Relaxed crystal structures

AgCuZnSnSe4 (I-4), relaxed in r2SCAN+rVV10:
{"group": "I-4", "cell": {"a": 5.804, "c": 11.531}, "sites": [["Ag", "2a", 0, 0, 0], ["Cu", "2c", 0, 0.5, 0.25], ["Zn", "2b", 0, 0, 0.5], ["Sn", "2d", 0, 0.5, 0.75], ["Se", "8g", 0.2257, 0.2497, 0.3727]]}

InGaSnTe (Cc), relaxed in r2SCAN+rVV10:
{"group": "Cc", "cell": {"a": 9.012, "b": 9.014, "c": 7.807, "beta": 124.89}, "sites": [["Ga", "4a", 0.8845, 0.8848, 0.25], ["In", "4a", 0.3649, 0.8656, 0.2492], ["Sn", "4a", 0.9898, 0.8868, -0.0003], ["Te", "4a", 0.5127, 0.864, -0.0006]]}
